Relaxed structures: Pnma IrGe(001) on Pmc21 AlGaN2(100) [wurtzite (11-20)]

3 cells of IrGe(001) on 2 of AlGaN2(100), with [100] along [010]; the film is strained by −2.2% and −4.5% in the plane and +3.6% along its normal. The learned potential PET-MAD placed the film on the substrate, for up to three pairs of terminations. DFT then relaxed up to 6 Å on each side of the interface, with the rest of the substrate held and the rest of the film rigid, and the same atoms of each slab alone.

The interface (24 Al, 24 Ga, 24 Ge, 24 Ir and 48 N atoms), relaxed in r2SCAN+rVV10:
144
Lattice="0 5.4351 0 -10.1755 0 0 0 0 44.8" pbc="T T F"
N -6.941 1.844 7.064
N -1.853 1.844 7.064
N -9.486 3.591 7.064
N -4.398 3.591 7.064
Al -5.182 1.993 7.276
Al -0.094 1.993 7.276
Al -7.726 3.441 7.279
Al -2.639 3.441 7.279
N -9.578 0.937 8.632
Ga -7.622 0.9 8.58
N -4.49 0.937 8.632
Ga -2.534 0.9 8.58
Ga -10.166 4.534 8.582
N -7.035 4.497 8.634
Ga -5.078 4.534 8.582
N -1.947 4.497 8.634
Al -10.173 1.819 10.223
N -6.981 1.841 10.198
Al -5.085 1.819 10.223
N -1.893 1.841 10.198
N -9.526 3.593 10.198
Al -7.63 3.615 10.224
N -4.438 3.593 10.198
Al -2.542 3.615 10.224
N -9.587 0.94 11.776
Ga -7.629 0.913 11.772
N -4.5 0.94 11.776
Ga -2.541 0.913 11.772
Ga -10.172 4.521 11.772
N -7.043 4.494 11.776
Ga -5.084 4.521 11.772
N -1.956 4.494 11.776
Al -5.088 1.816 13.341
Al 0 1.816 13.341
N -6.976 1.854 13.341
N -1.889 1.854 13.341
N -9.52 3.581 13.341
Al -7.632 3.619 13.341
N -4.433 3.581 13.341
Al -2.544 3.619 13.341
N -9.595 0.944 14.912
Ga -7.634 0.915 14.912
N -4.507 0.944 14.912
Ga -2.546 0.915 14.912
N -7.051 4.491 14.912
Ga -5.09 4.52 14.912
N -1.963 4.491 14.912
Ga -0.002 4.52 14.912
Al -5.088 1.816 16.482
Al 0 1.816 16.482
N -6.976 1.854 16.482
N -1.889 1.854 16.482
N -9.52 3.581 16.482
Al -7.632 3.619 16.482
N -4.433 3.581 16.482
Al -2.544 3.619 16.482
N -9.595 0.944 18.053
Ga -7.634 0.915 18.053
N -4.507 0.944 18.053
Ga -2.546 0.915 18.053
N -7.051 4.491 18.053
Ga -5.09 4.52 18.053
N -1.963 4.491 18.053
Ga -0.002 4.52 18.053
N -6.98 1.844 19.631
Al -5.089 1.823 19.619
N -1.896 1.846 19.634
Al -0.005 1.817 19.605
N -9.528 3.583 19.622
Al -7.636 3.61 19.608
N -4.436 3.592 19.634
Al -2.545 3.618 19.632
N -9.582 0.929 21.148
Ga -7.628 0.892 21.204
Ga -2.553 0.906 21.208
N -4.508 0.96 21.192
N -7.039 4.479 21.164
Ga -5.084 4.536 21.205
N -1.972 4.482 21.217
Ga -0.017 4.523 21.191
Al -10.166 1.823 22.675
Al -5.093 1.856 22.747
N -9.525 3.579 22.748
Al -7.649 3.578 22.688
N -6.979 1.82 22.797
N -1.866 1.84 22.78
N -4.434 3.617 22.8
Al -2.545 3.599 22.812
N -9.561 0.905 24.186
N -4.395 0.985 24.239
N -7.038 4.474 24.198
Ga -2.452 0.839 24.349
N -1.956 4.441 24.365
Ga -0.013 4.457 24.387
Ga -5.043 4.574 24.39
Ga -7.572 0.901 24.47
Ge -0.128 1.739 25.678
Ge -7.542 3.476 25.749
Ge -4.425 1.881 25.94
Ir -2.435 4.046 26.575
Ir -9.651 3.774 26.721
Ir -6.632 1.444 26.801
Ir -5.438 3.968 26.798
Ir -2.215 1.374 26.898
Ir -9.318 1.076 27.679
Ge -3.987 5.383 27.996
Ge -7.5 4.944 28.085
Ge -0.927 5.018 28.226
Ge -2.581 3.005 28.881
Ge -5.866 2.852 28.98
Ge -9.318 2.965 29.176
Ir -7.501 1.275 29.944
Ir -4.16 1.312 29.97
Ir -0.947 1.334 29.969
Ir -7.523 4.001 30.462
Ir -4.218 4.013 30.48
Ir -0.903 4.034 30.535
Ge -9.298 0.243 31.409
Ge -5.906 0.243 31.409
Ge -2.514 0.243 31.409
Ge -7.603 2.333 32.304
Ge -4.211 2.333 32.304
Ge -0.819 2.333 32.304
Ir -9.3 4.014 33.235
Ir -5.908 4.014 33.235
Ir -2.516 4.014 33.235
Ir -9.301 1.288 33.732
Ir -5.909 1.288 33.732
Ir -2.517 1.288 33.732
Ge -7.604 5.078 34.681
Ge -4.212 5.078 34.681
Ge -0.82 5.078 34.681
Ge -9.298 2.927 35.533
Ge -5.906 2.927 35.533
Ge -2.514 2.927 35.533
Ir -7.601 1.31 36.492
Ir -4.209 1.31 36.492
Ir -0.817 1.31 36.492
Ir -7.603 3.985 36.932
Ir -4.212 3.985 36.932
Ir -0.82 3.985 36.932
Ge -9.298 0.157 37.759
Ge -5.906 0.157 37.759
Ge -2.515 0.157 37.759

The strained slab of Pnma IrGe(001) alone (24 Ge and 24 Ir atoms), relaxed in r2SCAN+rVV10:
48
Lattice="0 5.4351 0 -10.1755 0 0 0 0 25.6" pbc="T T F"
Ge -7.674 2.471 6.781
Ge -0.73 2.47 6.776
Ge -4.2 2.258 7.339
Ir -9.291 3.999 7.861
Ir -5.953 3.989 7.886
Ir -2.447 3.989 7.886
Ir -9.291 1.222 8.238
Ir -6.199 1.242 8.263
Ir -2.202 1.242 8.265
Ge -4.201 5.228 9.072
Ge -7.657 5.036 9.315
Ge -0.747 5.036 9.318
Ge -9.289 2.872 10.093
Ge -5.895 2.924 10.105
Ge -2.508 2.925 10.106
Ir -4.201 1.26 11.036
Ir -7.581 1.295 11.091
Ir -0.821 1.296 11.092
Ir -4.202 3.973 11.546
Ir -7.599 4.002 11.579
Ir -0.803 4.002 11.58
Ge -9.289 0.213 12.495
Ge -5.897 0.213 12.495
Ge -2.505 0.213 12.495
Ge -7.594 2.303 13.391
Ge -4.202 2.303 13.391
Ge -0.81 2.303 13.391
Ir -9.291 3.984 14.321
Ir -5.899 3.984 14.321
Ir -2.507 3.984 14.321
Ir -9.292 1.258 14.819
Ir -5.9 1.258 14.819
Ir -2.508 1.258 14.819
Ge -7.595 5.048 15.767
Ge -4.203 5.048 15.767
Ge -0.811 5.048 15.767
Ge -9.289 2.897 16.619
Ge -5.897 2.897 16.619
Ge -2.505 2.897 16.619
Ir -7.592 1.28 17.578
Ir -4.2 1.28 17.578
Ir -0.808 1.28 17.578
Ir -7.594 3.955 18.019
Ir -4.203 3.955 18.019
Ir -0.811 3.955 18.019
Ge -9.289 0.127 18.846
Ge -5.897 0.127 18.846
Ge -2.506 0.127 18.846

The interface (24 Al, 24 Ga, 24 Ge, 24 Ir and 48 N atoms), relaxed in r2SCAN+rVV10:
144
Lattice="0 5.4351 0 -10.1755 0 0 0 0 44.8" pbc="T T F"
N -9.56 0.947 7.119
N -4.472 0.947 7.119
N -7.017 4.485 7.119
N -1.93 4.485 7.119
Ga -7.752 0.736 7.299
Ga -2.664 0.736 7.299
Ga -5.208 4.695 7.298
Ga -0.12 4.695 7.298
Al -10.172 1.836 8.627
Al -5.084 1.836 8.627
Al -7.631 3.597 8.625
Al -2.543 3.597 8.625
N -6.972 1.845 8.652
N -1.884 1.845 8.652
N -9.519 3.588 8.652
N -4.431 3.588 8.652
N -9.597 0.953 10.229
N -4.509 0.953 10.229
N -7.054 4.481 10.228
N -1.966 4.481 10.228
Ga -7.635 0.906 10.252
Ga -2.547 0.906 10.252
Ga -5.092 4.528 10.252
Ga -0.004 4.528 10.252
N -6.981 1.85 11.802
Al -5.09 1.818 11.803
N -1.894 1.85 11.802
Al -0.002 1.818 11.803
N -9.526 3.585 11.802
Al -7.634 3.617 11.803
N -4.438 3.585 11.802
Al -2.546 3.617 11.803
N -9.595 0.944 13.371
Ga -7.634 0.915 13.371
N -4.507 0.944 13.371
Ga -2.546 0.915 13.371
N -7.051 4.491 13.371
Ga -5.09 4.52 13.371
N -1.963 4.491 13.371
Ga -0.002 4.52 13.371
Al -5.088 1.816 14.942
Al 0 1.816 14.942
N -6.976 1.854 14.942
N -1.889 1.854 14.942
N -9.52 3.581 14.942
Al -7.632 3.619 14.942
N -4.433 3.581 14.942
Al -2.544 3.619 14.942
N -9.595 0.944 16.512
Ga -7.634 0.915 16.512
N -4.507 0.944 16.512
Ga -2.546 0.915 16.512
N -7.051 4.491 16.512
Ga -5.09 4.52 16.512
N -1.963 4.491 16.512
Ga -0.002 4.52 16.512
Al -5.088 1.816 18.083
Al 0 1.816 18.083
N -6.976 1.854 18.083
N -1.889 1.854 18.083
N -9.52 3.581 18.083
Al -7.632 3.619 18.083
N -4.433 3.581 18.083
Al -2.544 3.619 18.083
N -9.604 0.936 19.649
Ga -7.644 0.906 19.638
Ga -5.096 4.525 19.649
Ga -0.015 4.519 19.635
N -4.511 0.946 19.66
Ga -2.554 0.913 19.66
N -7.054 4.488 19.658
N -1.972 4.488 19.661
N -6.986 1.834 21.2
Al -5.095 1.827 21.234
N -1.921 1.837 21.243
Al -0.032 1.815 21.216
N -9.529 3.57 21.183
Al -7.64 3.597 21.227
N -4.458 3.602 21.226
Al -2.567 3.61 21.237
Ga -7.681 0.872 22.723
Ga -0.025 4.529 22.706
N -9.623 0.938 22.777
Ga -2.574 0.889 22.848
N -4.53 0.975 22.832
N -7.075 4.457 22.823
N -1.964 4.473 22.809
Ga -5.126 4.565 22.781
N -9.547 3.573 24.247
N -7.02 1.804 24.256
N -4.38 3.643 24.287
N -1.923 1.79 24.391
Al -0.058 1.781 24.39
Al -5.108 1.897 24.401
Al -2.511 3.526 24.367
Al -7.632 3.578 24.456
Ge -0.143 4.479 25.698
Ge -7.552 0.738 25.786
Ge -4.407 4.628 25.959
Ir -2.468 1.337 26.598
Ir -9.673 1.092 26.713
Ir -5.45 1.242 26.828
Ir -6.618 4.133 26.794
Ir -2.213 4.101 26.91
Ir -9.339 3.806 27.695
Ge -4.027 2.716 27.982
Ge -7.536 2.228 28.085
Ge -0.949 2.303 28.24
Ge -2.634 0.305 28.898
Ge -5.931 0.119 29.001
Ge -9.374 0.243 29.201
Ir -7.561 3.988 29.966
Ir -4.208 4.031 29.985
Ir -1.01 4.055 29.974
Ir -7.579 1.284 30.472
Ir -4.289 1.297 30.474
Ir -0.953 1.32 30.547
Ge -9.353 2.962 31.421
Ge -5.961 2.962 31.421
Ge -2.57 2.962 31.421
Ge -7.658 5.053 32.317
Ge -4.266 5.053 32.317
Ge -0.875 5.053 32.317
Ir -9.355 1.299 33.248
Ir -5.963 1.299 33.248
Ir -2.572 1.299 33.248
Ir -9.357 4.007 33.745
Ir -5.965 4.007 33.745
Ir -2.573 4.007 33.745
Ge -7.659 2.362 34.693
Ge -4.267 2.362 34.693
Ge -0.876 2.362 34.693
Ge -9.353 0.212 35.546
Ge -5.962 0.212 35.546
Ge -2.57 0.212 35.546
Ir -7.657 4.03 36.504
Ir -4.265 4.03 36.504
Ir -0.873 4.03 36.504
Ir -7.659 1.269 36.945
Ir -4.267 1.269 36.945
Ir -0.875 1.269 36.945
Ge -9.354 2.877 37.772
Ge -5.962 2.877 37.772
Ge -2.57 2.877 37.772
